Computed properties of Ca2Y2CSb2 (P-6m2)

This crystal was built from Ca2Y2CAs2 (P-6m2; itself a randomly generated crystal) by replacing As by Sb.

Structure relaxed by PBEsol in the program GPAW. Relaxed separately: the machine-learned potential PET-MAD-S 1.6.

Computing times, on virtual CPUs of a shared server
Method | k-points | One run
PBEsol (GPAW) | 10×10×3 | 2.9 min on 2 CPUs
r2SCAN (VASP) | 10×10×3 | not given
PET-MAD-S 1.6 | n/a | under 1 s on 1 CPU
One run is the wall time to compute the 7-atom cell from scratch, at fixed geometry with those k-points, plus any analysis of its bands, orbitals and charges, which differs between methods.

The density of states is a broadened average over interpolated bands, and can be 20% or more from the value at the Fermi level itself. The orbitals' densities at the program's own Fermi level add up to more than the PBEsol density of states. Two such values in three are over 10% too low, and some by half. The formation energy's elemental references include diamond-cubic C.

The crystal is hexagonal, P-6m2 (No. 187), with a = 4.326 Å, c = 12.171 Å. Its sites are C 1e (2/3, 1/3, 0); Ca 2i (2/3, 1/3, 0.2043); Sb 2h (1/3, 2/3, 0.3484); Y 1c (1/3, 2/3, 0), 1f (2/3, 1/3, 1/2).

Formation energy (eV/atom): PBEsol gives −0.473, PET-MAD-S 1.6 gives −0.635
Volume per atom (Å³): PBEsol gives 28.18, PET-MAD-S 1.6 gives 29.18
Bulk modulus (GPa): PET-MAD-S 1.6 gives 51
Density of states at E_F (states/eV per atom): PBEsol gives 0.10

It has no band gap in PBEsol.

At 0 K, PET-MAD-S 1.6 finds no imaginary vibration in a supercell of 28 atoms.